Relaxed structures from a DFT study of the reaction Al (adatom) + Si (top layer) → Al (top layer) + Si (adatom) (incorporation of an adatom) on clean Si(001)-2×1, strained by −1.5% in its plane

They can include metastable forms and reference structures, such as a clean host or a free molecule. Learned potentials proposed many of the starting structures, and made any amorphous part.

A slab (AlH32Si112, net moment 1 μB), relaxed in r2SCAN+rVV10 with the first 64 atoms held:
145
Lattice="15.1441 0 0 0 15.1441 0 0 0 25" pbc="T T F"
H 1.893 0.771 6
H 5.679 0.771 6
H 9.465 0.771 6
H 13.251 0.771 6
H 1.893 3.015 6
H 5.679 3.015 6
H 9.465 3.015 6
H 13.251 3.015 6
H 1.893 4.557 6
H 5.679 4.557 6
H 9.465 4.557 6
H 13.251 4.557 6
H 1.893 6.801 6
H 5.679 6.801 6
H 9.465 6.801 6
H 13.251 6.801 6
H 1.893 8.343 6
H 5.679 8.343 6
H 9.465 8.343 6
H 13.251 8.343 6
H 1.893 10.587 6
H 5.679 10.587 6
H 9.465 10.587 6
H 13.251 10.587 6
H 1.893 12.129 6
H 5.679 12.129 6
H 9.465 12.129 6
H 13.251 12.129 6
H 1.893 14.373 6
H 5.679 14.373 6
H 9.465 14.373 6
H 13.251 14.373 6
Si 1.893 1.893 6.98
Si 5.679 1.893 6.98
Si 9.465 1.893 6.98
Si 13.251 1.893 6.98
Si 1.893 5.679 6.98
Si 5.679 5.679 6.98
Si 9.465 5.679 6.98
Si 13.251 5.679 6.98
Si 1.893 9.465 6.98
Si 5.679 9.465 6.98
Si 9.465 9.465 6.98
Si 13.251 9.465 6.98
Si 1.893 13.251 6.98
Si 5.679 13.251 6.98
Si 9.465 13.251 6.98
Si 13.251 13.251 6.98
Si 0 1.893 8.354
Si 3.786 1.893 8.354
Si 7.572 1.893 8.354
Si 11.358 1.893 8.354
Si 0 5.679 8.354
Si 3.786 5.679 8.354
Si 7.572 5.679 8.354
Si 11.358 5.679 8.354
Si 0 9.465 8.354
Si 3.786 9.465 8.354
Si 7.572 9.465 8.354
Si 11.358 9.465 8.354
Si 0 13.251 8.354
Si 3.786 13.251 8.354
Si 7.572 13.251 8.354
Si 11.358 13.251 8.354
Si 3.806 0.002 9.732
Si 7.514 0.002 9.733
Si 11.367 0.002 9.734
Si 15.077 0.001 9.727
Si 3.843 3.781 9.717
Si 7.557 3.784 9.722
Si 11.425 3.781 9.722
Si 15.126 3.785 9.725
Si 3.804 7.575 9.721
Si 7.528 7.571 9.727
Si 11.396 7.578 9.716
Si 15.085 7.574 9.725
Si 3.842 11.359 9.724
Si 7.551 11.357 9.725
Si 11.404 11.354 9.736
Si 15.117 11.358 9.725
Si 1.862 0.002 11.004
Si 9.434 0.01 11.029
Si 1.921 3.784 11
Si 9.496 3.763 10.994
Si 1.87 7.573 11.002
Si 9.469 7.576 10.994
Si 9.472 11.347 11.025
Si 1.912 11.361 10.999
Si 5.656 0.006 11.205
Si 13.217 0.006 11.197
Si 5.699 3.768 11.174
Si 13.283 3.783 11.192
Si 5.657 7.578 11.177
Si 13.232 7.575 11.196
Si 5.702 11.369 11.187
Si 13.27 11.36 11.197
Si 1.906 5.678 12.344
Si 9.591 5.671 12.288
Si 1.885 9.468 12.343
Si 1.888 13.251 12.348
Si 1.889 1.895 12.352
Si 9.451 1.903 12.384
Si 9.48 9.442 12.367
Si 9.459 13.247 12.359
Si 5.686 1.901 12.632
Si 13.235 1.897 12.621
Si 5.655 5.671 12.561
Si 13.263 5.676 12.605
Si 5.649 9.471 12.597
Si 13.242 9.469 12.62
Si 5.678 13.253 12.621
Si 13.243 13.255 12.614
Si 7.729 5.671 13.662
Si 0.088 1.784 13.893
Si 7.675 1.821 13.922
Si 3.688 2.01 13.892
Si 11.252 2.036 13.916
Si 3.7 5.564 13.891
Si 11.289 5.555 13.884
Si 0.107 5.788 13.881
Si 0.092 9.353 13.889
Si 7.635 9.444 13.874
Si 11.247 9.549 13.895
Si 3.676 9.59 13.889
Si 3.684 13.142 13.89
Si 11.254 13.162 13.895
Si 0.09 13.363 13.89
Si 7.663 13.381 13.908
Si 2.794 0.005 14.63
Si 10.365 0.028 14.635
Si 0.99 3.784 14.636
Si 2.803 7.574 14.62
Si 0.984 11.359 14.63
Si 8.602 11.406 14.663
Si 8.448 3.8 14.922
Si 8.34 7.521 15.01
Si 10.728 7.538 14.967
Si 0.58 0 15.385
Si 8.153 0.019 15.388
Si 3.212 3.788 15.395
Si 10.84 3.822 15.44
Si 0.592 7.568 15.379
Si 3.2 11.366 15.395
Si 10.811 11.36 15.373
Al 7.729 5.605 16.431

A slab (AlH32Si112, net moment 1 μB), relaxed in r2SCAN+rVV10 with the first 64 atoms held:
145
Lattice="15.1441 0 0 0 15.1441 0 0 0 25" pbc="T T F"
H 1.893 0.771 6
H 5.679 0.771 6
H 9.465 0.771 6
H 13.251 0.771 6
H 1.893 3.015 6
H 5.679 3.015 6
H 9.465 3.015 6
H 13.251 3.015 6
H 1.893 4.557 6
H 5.679 4.557 6
H 9.465 4.557 6
H 13.251 4.557 6
H 1.893 6.801 6
H 5.679 6.801 6
H 9.465 6.801 6
H 13.251 6.801 6
H 1.893 8.343 6
H 5.679 8.343 6
H 9.465 8.343 6
H 13.251 8.343 6
H 1.893 10.587 6
H 5.679 10.587 6
H 9.465 10.587 6
H 13.251 10.587 6
H 1.893 12.129 6
H 5.679 12.129 6
H 9.465 12.129 6
H 13.251 12.129 6
H 1.893 14.373 6
H 5.679 14.373 6
H 9.465 14.373 6
H 13.251 14.373 6
Si 1.893 1.893 6.98
Si 5.679 1.893 6.98
Si 9.465 1.893 6.98
Si 13.251 1.893 6.98
Si 1.893 5.679 6.98
Si 5.679 5.679 6.98
Si 9.465 5.679 6.98
Si 13.251 5.679 6.98
Si 1.893 9.465 6.98
Si 5.679 9.465 6.98
Si 9.465 9.465 6.98
Si 13.251 9.465 6.98
Si 1.893 13.251 6.98
Si 5.679 13.251 6.98
Si 9.465 13.251 6.98
Si 13.251 13.251 6.98
Si 0 1.893 8.354
Si 3.786 1.893 8.354
Si 7.572 1.893 8.354
Si 11.358 1.893 8.354
Si 0 5.679 8.354
Si 3.786 5.679 8.354
Si 7.572 5.679 8.354
Si 11.358 5.679 8.354
Si 0 9.465 8.354
Si 3.786 9.465 8.354
Si 7.572 9.465 8.354
Si 11.358 9.465 8.354
Si 0 13.251 8.354
Si 3.786 13.251 8.354
Si 7.572 13.251 8.354
Si 11.358 13.251 8.354
Si 15.077 -0.001 9.727
Si 3.842 3.785 9.723
Si 7.55 3.787 9.725
Si 11.405 3.79 9.736
Si 15.117 3.786 9.725
Si 3.804 7.569 9.721
Si 7.528 7.573 9.727
Si 11.395 7.566 9.716
Si 15.085 7.571 9.725
Si 3.843 11.363 9.717
Si 7.557 11.36 9.722
Si 11.425 11.363 9.722
Si 15.127 11.36 9.725
Si 3.806 15.142 9.732
Si 7.514 15.142 9.733
Si 11.367 15.142 9.733
Si 1.912 3.783 10.998
Si 9.472 3.797 11.024
Si 1.87 7.571 11.001
Si 9.469 7.569 10.995
Si 1.921 11.36 11
Si 9.496 11.381 10.994
Si 1.862 15.142 11.004
Si 9.434 15.134 11.029
Si 5.702 3.775 11.187
Si 13.27 3.785 11.197
Si 5.656 7.566 11.177
Si 13.232 7.569 11.197
Si 5.699 11.376 11.174
Si 13.283 11.361 11.192
Si 5.656 15.138 11.205
Si 13.217 15.139 11.197
Si 1.888 1.893 12.347
Si 1.885 5.675 12.344
Si 1.906 9.466 12.343
Si 9.591 9.474 12.289
Si 9.459 1.897 12.358
Si 9.48 5.702 12.368
Si 1.889 13.248 12.353
Si 9.451 13.241 12.384
Si 5.678 1.891 12.621
Si 13.243 1.889 12.615
Si 5.65 5.673 12.597
Si 13.242 5.675 12.619
Si 5.655 9.473 12.562
Si 13.263 9.469 12.606
Si 5.686 13.243 12.632
Si 13.235 13.247 12.62
Si 7.729 9.473 13.662
Si 0.091 1.779 13.89
Si 7.665 1.762 13.907
Si 3.683 2.004 13.889
Si 11.254 1.985 13.895
Si 3.676 5.556 13.889
Si 11.248 5.596 13.896
Si 7.635 5.698 13.874
Si 0.092 5.79 13.889
Si 0.108 9.355 13.881
Si 3.699 9.581 13.891
Si 11.289 9.591 13.886
Si 3.689 13.136 13.893
Si 11.252 13.111 13.915
Si 7.675 13.322 13.922
Si 0.087 13.359 13.893
Si 0.984 3.784 14.63
Si 2.803 7.572 14.62
Si 0.99 11.358 14.636
Si 2.794 15.141 14.63
Si 10.365 15.119 14.634
Si 8.603 3.737 14.663
Si 8.447 11.343 14.922
Si 8.339 7.622 15.01
Si 10.727 7.607 14.965
Si 3.199 3.78 15.395
Si 10.812 3.785 15.376
Si 0.592 7.574 15.379
Si 10.841 11.326 15.44
Si 3.212 11.358 15.395
Si 0.58 15.142 15.385
Si 8.153 15.125 15.388
Al 7.727 9.538 16.431

A slab (AlH32Si112, net moment 1 μB), relaxed in r2SCAN+rVV10 with the first 64 atoms held:
145
Lattice="15.1441 0 0 0 15.1441 0 0 0 25" pbc="T T F"
H 1.893 0.771 6
H 5.679 0.771 6
H 9.465 0.771 6
H 13.251 0.771 6
H 1.893 3.015 6
H 5.679 3.015 6
H 9.465 3.015 6
H 13.251 3.015 6
H 1.893 4.557 6
H 5.679 4.557 6
H 9.465 4.557 6
H 13.251 4.557 6
H 1.893 6.801 6
H 5.679 6.801 6
H 9.465 6.801 6
H 13.251 6.801 6
H 1.893 8.343 6
H 5.679 8.343 6
H 9.465 8.343 6
H 13.251 8.343 6
H 1.893 10.587 6
H 5.679 10.587 6
H 9.465 10.587 6
H 13.251 10.587 6
H 1.893 12.129 6
H 5.679 12.129 6
H 9.465 12.129 6
H 13.251 12.129 6
H 1.893 14.373 6
H 5.679 14.373 6
H 9.465 14.373 6
H 13.251 14.373 6
Si 1.893 1.893 6.98
Si 5.679 1.893 6.98
Si 9.465 1.893 6.98
Si 13.251 1.893 6.98
Si 1.893 5.679 6.98
Si 5.679 5.679 6.98
Si 9.465 5.679 6.98
Si 13.251 5.679 6.98
Si 1.893 9.465 6.98
Si 5.679 9.465 6.98
Si 9.465 9.465 6.98
Si 13.251 9.465 6.98
Si 1.893 13.251 6.98
Si 5.679 13.251 6.98
Si 9.465 13.251 6.98
Si 13.251 13.251 6.98
Si 0 1.893 8.354
Si 3.786 1.893 8.354
Si 7.572 1.893 8.354
Si 11.358 1.893 8.354
Si 0 5.679 8.354
Si 3.786 5.679 8.354
Si 7.572 5.679 8.354
Si 11.358 5.679 8.354
Si 0 9.465 8.354
Si 3.786 9.465 8.354
Si 7.572 9.465 8.354
Si 11.358 9.465 8.354
Si 0 13.251 8.354
Si 3.786 13.251 8.354
Si 7.572 13.251 8.354
Si 11.358 13.251 8.354
Si 7.528 0.007 9.739
Si 11.378 0.004 9.73
Si 15.077 0.005 9.731
Si 3.842 3.781 9.717
Si 7.549 3.778 9.721
Si 11.411 3.782 9.725
Si 15.13 3.779 9.717
Si 3.8 7.578 9.72
Si 7.509 7.579 9.72
Si 11.375 7.579 9.722
Si 15.086 7.577 9.718
Si 3.859 11.353 9.732
Si 7.556 11.353 9.733
Si 11.407 11.352 9.739
Si 15.132 11.362 9.723
Si 3.804 15.14 9.721
Si 9.46 0.026 11.037
Si 1.917 3.784 11
Si 9.482 3.772 11.003
Si 1.866 7.573 11
Si 9.436 7.6 10.995
Si 9.477 11.338 11.039
Si 1.926 11.359 11.002
Si 1.866 15.14 11
Si 13.216 0.018 11.209
Si 5.694 3.766 11.177
Si 13.283 3.773 11.171
Si 5.646 7.582 11.18
Si 13.232 7.59 11.177
Si 5.72 11.333 11.214
Si 13.285 11.377 11.185
Si 5.65 15.124 11.185
Si 1.887 1.89 12.342
Si 1.884 5.678 12.344
Si 9.416 5.689 12.277
Si 1.907 9.465 12.345
Si 9.468 13.255 12.345
Si 9.458 1.924 12.413
Si 9.472 9.441 12.417
Si 1.897 13.251 12.351
Si 13.29 5.671 12.548
Si 5.662 1.867 12.597
Si 13.242 1.917 12.644
Si 5.635 5.677 12.554
Si 13.276 9.489 12.598
Si 5.684 13.235 12.614
Si 13.254 13.266 12.617
Si 5.711 9.436 12.656
Si 11.256 5.717 13.692
Si 7.624 5.7 13.763
Si 0.1 1.781 13.893
Si 7.638 1.752 13.878
Si 3.682 1.999 13.881
Si 3.683 5.564 13.878
Si 0.089 5.793 13.886
Si 0.11 9.358 13.883
Si 3.698 9.571 13.896
Si 11.297 9.635 13.873
Si 3.695 13.135 13.895
Si 11.257 13.189 13.884
Si 7.68 13.308 13.881
Si 0.1 13.367 13.895
Si 11.268 2.026 13.99
Si 7.689 9.297 14.009
Si 0.991 3.79 14.625
Si 2.794 7.567 14.626
Si 0.996 11.361 14.632
Si 2.797 15.139 14.631
Si 10.32 0.021 14.665
Si 8.604 11.321 14.658
Si 8.137 3.766 14.904
Si 10.833 7.626 14.924
Si 10.486 3.98 15.105
Si 8.35 7.369 15.254
Si 0.583 0.001 15.395
Si 3.206 3.784 15.38
Si 0.576 7.574 15.384
Si 3.21 11.354 15.391
Si 10.817 11.4 15.376
Si 8.108 15.108 15.365
Al 10.157 6.058 16.603

A slab (AlH32Si112, net moment 1 μB), relaxed in r2SCAN+rVV10 with the first 64 atoms held:
145
Lattice="15.1441 0 0 0 15.1441 0 0 0 25" pbc="T T F"
H 1.893 0.771 6
H 5.679 0.771 6
H 9.465 0.771 6
H 13.251 0.771 6
H 1.893 3.015 6
H 5.679 3.015 6
H 9.465 3.015 6
H 13.251 3.015 6
H 1.893 4.557 6
H 5.679 4.557 6
H 9.465 4.557 6
H 13.251 4.557 6
H 1.893 6.801 6
H 5.679 6.801 6
H 9.465 6.801 6
H 13.251 6.801 6
H 1.893 8.343 6
H 5.679 8.343 6
H 9.465 8.343 6
H 13.251 8.343 6
H 1.893 10.587 6
H 5.679 10.587 6
H 9.465 10.587 6
H 13.251 10.587 6
H 1.893 12.129 6
H 5.679 12.129 6
H 9.465 12.129 6
H 13.251 12.129 6
H 1.893 14.373 6
H 5.679 14.373 6
H 9.465 14.373 6
H 13.251 14.373 6
Si 1.893 1.893 6.98
Si 5.679 1.893 6.98
Si 9.465 1.893 6.98
Si 13.251 1.893 6.98
Si 1.893 5.679 6.98
Si 5.679 5.679 6.98
Si 9.465 5.679 6.98
Si 13.251 5.679 6.98
Si 1.893 9.465 6.98
Si 5.679 9.465 6.98
Si 9.465 9.465 6.98
Si 13.251 9.465 6.98
Si 1.893 13.251 6.98
Si 5.679 13.251 6.98
Si 9.465 13.251 6.98
Si 13.251 13.251 6.98
Si 0 1.893 8.354
Si 3.786 1.893 8.354
Si 7.572 1.893 8.354
Si 11.358 1.893 8.354
Si 0 5.679 8.354
Si 3.786 5.679 8.354
Si 7.572 5.679 8.354
Si 11.358 5.679 8.354
Si 0 9.465 8.354
Si 3.786 9.465 8.354
Si 7.572 9.465 8.354
Si 11.358 9.465 8.354
Si 0 13.251 8.354
Si 3.786 13.251 8.354
Si 7.572 13.251 8.354
Si 11.358 13.251 8.354
Si 15.126 0.004 9.721
Si 3.798 3.782 9.722
Si 7.524 3.792 9.739
Si 11.374 3.791 9.733
Si 15.071 3.792 9.732
Si 3.844 7.567 9.718
Si 7.555 7.565 9.722
Si 11.421 7.565 9.721
Si 15.13 7.566 9.72
Si 3.8 11.365 9.717
Si 7.52 11.362 9.725
Si 11.382 11.366 9.721
Si 15.088 11.363 9.717
Si 3.853 15.139 9.731
Si 7.552 15.14 9.73
Si 11.402 15.137 9.74
Si 1.92 0.004 11
Si 1.86 3.784 11.002
Si 9.453 3.807 11.04
Si 9.494 7.545 10.995
Si 1.921 7.571 11
Si 1.869 11.36 11
Si 9.449 11.372 11.003
Si 9.469 15.119 11.037
Si 13.28 0.02 11.185
Si 5.646 3.766 11.185
Si 13.21 3.811 11.214
Si 5.699 7.554 11.177
Si 13.285 7.562 11.18
Si 5.648 11.371 11.172
Si 13.236 11.378 11.177
Si 5.714 15.126 11.209
Si 9.462 1.889 12.346
Si 1.879 5.679 12.344
Si 1.902 9.466 12.344
Si 9.517 9.456 12.277
Si 1.899 13.254 12.341
Si 1.889 1.893 12.351
Si 9.458 5.703 12.417
Si 9.473 13.221 12.412
Si 5.641 9.473 12.549
Si 5.676 1.878 12.617
Si 13.247 1.909 12.614
Si 5.653 5.655 12.598
Si 13.296 9.467 12.554
Si 5.688 13.227 12.644
Si 13.268 13.277 12.597
Si 13.219 5.708 12.655
Si 7.677 9.428 13.691
Si 11.307 9.44 13.765
Si 3.687 1.776 13.895
Si 11.25 1.835 13.881
Si 0.091 2.01 13.895
Si 7.673 1.955 13.884
Si 7.633 5.508 13.872
Si 0.088 5.574 13.895
Si 3.676 5.786 13.883
Si 3.697 9.35 13.887
Si 0.104 9.581 13.879
Si 0.104 13.145 13.881
Si 3.686 13.362 13.893
Si 11.292 13.391 13.877
Si 11.242 5.848 14.01
Si 7.663 13.12 13.989
Si 0.989 0.005 14.631
Si 2.79 3.782 14.631
Si 0.993 7.577 14.626
Si 2.796 11.353 14.625
Si 10.328 3.823 14.658
Si 8.611 15.124 14.666
Si 8.104 7.517 14.918
Si 10.793 11.376 14.903
Si 8.444 11.166 15.106
Si 10.583 7.773 15.261
Si 10.822 0.035 15.365
Si 8.114 3.744 15.375
Si 0.576 3.791 15.391
Si 3.211 7.569 15.384
Si 0.58 11.361 15.38
Si 3.203 15.142 15.395
Al 8.757 9.088 16.602

A slab (AlH32Si112, net moment 1 μB), relaxed in r2SCAN+rVV10 with the first 64 atoms held:
145
Lattice="15.1441 0 0 0 15.1441 0 0 0 25" pbc="T T F"
H 1.893 0.771 6
H 5.679 0.771 6
H 9.465 0.771 6
H 13.251 0.771 6
H 1.893 3.015 6
H 5.679 3.015 6
H 9.465 3.015 6
H 13.251 3.015 6
H 1.893 4.557 6
H 5.679 4.557 6
H 9.465 4.557 6
H 13.251 4.557 6
H 1.893 6.801 6
H 5.679 6.801 6
H 9.465 6.801 6
H 13.251 6.801 6
H 1.893 8.343 6
H 5.679 8.343 6
H 9.465 8.343 6
H 13.251 8.343 6
H 1.893 10.587 6
H 5.679 10.587 6
H 9.465 10.587 6
H 13.251 10.587 6
H 1.893 12.129 6
H 5.679 12.129 6
H 9.465 12.129 6
H 13.251 12.129 6
H 1.893 14.373 6
H 5.679 14.373 6
H 9.465 14.373 6
H 13.251 14.373 6
Si 1.893 1.893 6.98
Si 5.679 1.893 6.98
Si 9.465 1.893 6.98
Si 13.251 1.893 6.98
Si 1.893 5.679 6.98
Si 5.679 5.679 6.98
Si 9.465 5.679 6.98
Si 13.251 5.679 6.98
Si 1.893 9.465 6.98
Si 5.679 9.465 6.98
Si 9.465 9.465 6.98
Si 13.251 9.465 6.98
Si 1.893 13.251 6.98
Si 5.679 13.251 6.98
Si 9.465 13.251 6.98
Si 13.251 13.251 6.98
Si 0 1.893 8.354
Si 3.786 1.893 8.354
Si 7.572 1.893 8.354
Si 11.358 1.893 8.354
Si 0 5.679 8.354
Si 3.786 5.679 8.354
Si 7.572 5.679 8.354
Si 11.358 5.679 8.354
Si 0 9.465 8.354
Si 3.786 9.465 8.354
Si 7.572 9.465 8.354
Si 11.358 9.465 8.354
Si 0 13.251 8.354
Si 3.786 13.251 8.354
Si 7.572 13.251 8.354
Si 11.358 13.251 8.354
Si 3.853 0.004 9.731
Si 7.552 0.004 9.73
Si 11.402 0.007 9.74
Si 3.8 3.779 9.717
Si 7.52 3.783 9.725
Si 11.382 3.778 9.721
Si 15.089 3.781 9.717
Si 3.844 7.577 9.718
Si 7.555 7.579 9.722
Si 11.421 7.578 9.721
Si 15.131 7.578 9.72
Si 3.799 11.362 9.723
Si 7.524 11.352 9.74
Si 11.374 11.353 9.734
Si 15.071 11.353 9.732
Si 15.126 15.14 9.721
Si 9.469 0.026 11.037
Si 1.869 3.784 11
Si 9.449 3.772 11.004
Si 1.921 7.573 11
Si 9.493 7.599 10.995
Si 9.452 11.337 11.041
Si 1.86 11.359 11.002
Si 1.92 15.141 11
Si 5.715 0.018 11.208
Si 5.648 3.772 11.171
Si 13.237 3.765 11.177
Si 5.698 7.59 11.177
Si 13.285 7.582 11.179
Si 13.21 11.334 11.214
Si 5.646 11.377 11.185
Si 13.28 15.125 11.186
Si 1.899 1.89 12.342
Si 1.902 5.678 12.344
Si 9.515 5.689 12.277
Si 1.88 9.465 12.345
Si 1.89 13.251 12.35
Si 9.462 13.255 12.346
Si 9.474 1.924 12.414
Si 9.459 9.439 12.419
Si 5.639 5.672 12.547
Si 5.69 1.916 12.644
Si 13.267 1.868 12.598
Si 13.298 5.677 12.553
Si 5.655 9.489 12.598
Si 13.247 13.235 12.615
Si 5.676 13.266 12.617
Si 13.22 9.436 12.654
Si 7.673 5.714 13.689
Si 11.309 5.704 13.761
Si 3.687 1.785 13.892
Si 11.292 1.757 13.879
Si 0.104 1.998 13.881
Si 0.104 5.561 13.88
Si 3.696 5.796 13.886
Si 3.677 9.36 13.883
Si 0.088 9.568 13.894
Si 7.634 9.631 13.875
Si 0.092 13.132 13.895
Si 7.673 13.188 13.884
Si 11.25 13.312 13.882
Si 3.686 13.37 13.895
Si 7.663 2.022 13.989
Si 11.244 9.303 14.008
Si 2.796 3.794 14.625
Si 0.993 7.565 14.627
Si 2.791 11.364 14.631
Si 0.989 15.138 14.631
Si 8.612 0.018 14.667
Si 10.327 11.325 14.659
Si 10.79 3.773 14.902
Si 8.099 7.621 14.924
Si 8.44 3.979 15.104
Si 10.586 7.374 15.252
Si 3.203 0.005 15.394
Si 0.581 3.782 15.382
Si 3.21 7.577 15.384
Si 0.577 11.352 15.391
Si 8.114 11.399 15.374
Si 10.823 15.112 15.366
Al 8.791 6.056 16.602

A slab (AlH32Si112, net moment 1 μB), relaxed in r2SCAN+rVV10 with the first 64 atoms held:
145
Lattice="15.1441 0 0 0 15.1441 0 0 0 25" pbc="T T F"
H 1.893 0.771 6
H 5.679 0.771 6
H 9.465 0.771 6
H 13.251 0.771 6
H 1.893 3.015 6
H 5.679 3.015 6
H 9.465 3.015 6
H 13.251 3.015 6
H 1.893 4.557 6
H 5.679 4.557 6
H 9.465 4.557 6
H 13.251 4.557 6
H 1.893 6.801 6
H 5.679 6.801 6
H 9.465 6.801 6
H 13.251 6.801 6
H 1.893 8.343 6
H 5.679 8.343 6
H 9.465 8.343 6
H 13.251 8.343 6
H 1.893 10.587 6
H 5.679 10.587 6
H 9.465 10.587 6
H 13.251 10.587 6
H 1.893 12.129 6
H 5.679 12.129 6
H 9.465 12.129 6
H 13.251 12.129 6
H 1.893 14.373 6
H 5.679 14.373 6
H 9.465 14.373 6
H 13.251 14.373 6
Si 1.893 1.893 6.98
Si 5.679 1.893 6.98
Si 9.465 1.893 6.98
Si 13.251 1.893 6.98
Si 1.893 5.679 6.98
Si 5.679 5.679 6.98
Si 9.465 5.679 6.98
Si 13.251 5.679 6.98
Si 1.893 9.465 6.98
Si 5.679 9.465 6.98
Si 9.465 9.465 6.98
Si 13.251 9.465 6.98
Si 1.893 13.251 6.98
Si 5.679 13.251 6.98
Si 9.465 13.251 6.98
Si 13.251 13.251 6.98
Si 0 1.893 8.354
Si 3.786 1.893 8.354
Si 7.572 1.893 8.354
Si 11.358 1.893 8.354
Si 0 5.679 8.354
Si 3.786 5.679 8.354
Si 7.572 5.679 8.354
Si 11.358 5.679 8.354
Si 0 9.465 8.354
Si 3.786 9.465 8.354
Si 7.572 9.465 8.354
Si 11.358 9.465 8.354
Si 0 13.251 8.354
Si 3.786 13.251 8.354
Si 7.572 13.251 8.354
Si 11.358 13.251 8.354
Si 3.808 0 9.732
Si 7.509 0 9.728
Si 11.373 0 9.724
Si 15.084 0 9.723
Si 3.854 3.789 9.739
Si 7.54 3.79 9.737
Si 11.395 3.782 9.716
Si 15.136 3.782 9.716
Si 3.832 7.572 9.723
Si 7.505 7.572 9.73
Si 11.368 7.572 9.716
Si 15.094 7.572 9.715
Si 3.855 11.355 9.739
Si 7.542 11.354 9.738
Si 11.395 11.362 9.717
Si 15.136 11.362 9.716
Si 1.865 0.001 11.006
Si 9.438 -0.001 11.006
Si 1.919 3.788 11.012
Si 9.477 3.796 11.017
Si 1.89 7.572 10.976
Si 9.435 7.571 10.999
Si 9.477 11.348 11.018
Si 1.92 11.358 11.012
Si 13.271 3.746 11.14
Si 13.271 11.397 11.14
Si 5.656 0 11.208
Si 13.224 -0.001 11.183
Si 5.705 3.811 11.238
Si 5.661 7.572 11.228
Si 13.228 7.571 11.157
Si 5.705 11.332 11.239
Si 9.467 1.893 12.348
Si 1.946 5.7 12.327
Si 1.945 9.446 12.325
Si 1.897 1.894 12.357
Si 9.467 5.693 12.354
Si 9.466 9.45 12.354
Si 1.897 13.253 12.358
Si 9.468 13.25 12.351
Si 13.221 5.639 12.515
Si 13.221 9.504 12.515
Si 5.693 1.897 12.633
Si 13.253 1.886 12.6
Si 5.694 13.247 12.633
Si 13.253 13.257 12.6
Si 5.691 5.71 12.694
Si 5.69 9.434 12.694
Si 0.066 5.693 13.74
Si 0.066 9.449 13.741
Si 11.274 5.582 13.819
Si 11.274 9.56 13.819
Si 0.088 1.766 13.892
Si 7.691 1.792 13.91
Si 3.693 1.998 13.902
Si 11.272 2.004 13.88
Si 3.637 5.64 13.944
Si 3.636 9.504 13.943
Si 3.694 13.147 13.904
Si 11.274 13.141 13.882
Si 0.088 13.377 13.891
Si 7.69 13.351 13.912
Si 7.728 5.837 13.962
Si 7.728 9.306 13.962
Si 2.791 0 14.641
Si 10.385 0 14.633
Si 1.004 3.754 14.623
Si 8.605 3.803 14.633
Si 8.604 11.34 14.633
Si 1.003 11.389 14.622
Si 10.824 7.571 15.001
Si 0.465 7.571 15.097
Si 2.958 7.572 15.134
Si 10.834 3.811 15.344
Si 10.834 11.332 15.343
Si 0.571 -0.001 15.397
Si 8.176 0 15.396
Si 3.2 3.794 15.374
Si 3.199 11.35 15.372
Si 8.34 7.571 15.531
Al 13.169 7.572 15.819
